Relaxed crystal structures

InPF6 (R-3), relaxed in r2SCAN+rVV10:
{"group": "R-3", "cell": {"a": 7.201, "c": 7.351}, "sites": [["In", "3a", 0, 0, 0], ["P", "3b", 0, 0, 0.5], ["F", "18f", 0.0517, 0.2034, 0.6276]]}

GaAsF6 (R-3), relaxed in r2SCAN+rVV10:
{"group": "R-3", "cell": {"a": 7.206, "c": 7.12}, "sites": [["Ga", "3a", 0, 0, 0], ["As", "3b", 0, 0, 0.5], ["F", "18f", 0.0607, 0.2197, 0.6433]]}

TlAsF6 (R-3), relaxed in r2SCAN+rVV10:
{"group": "R-3", "cell": {"a": 7.352, "c": 7.413}, "sites": [["Tl", "3a", 0, 0, 0], ["As", "3b", 0, 0, 0.5], ["F", "18f", 0.0524, 0.2137, 0.6371]]}

InSbF6 (R-3), relaxed in r2SCAN+rVV10:
{"group": "R-3", "cell": {"a": 7.463, "c": 7.626}, "sites": [["In", "3a", 0, 0, 0], ["Sb", "3b", 0, 0, 0.5], ["F", "18f", 0.0541, 0.2277, 0.6468]]}
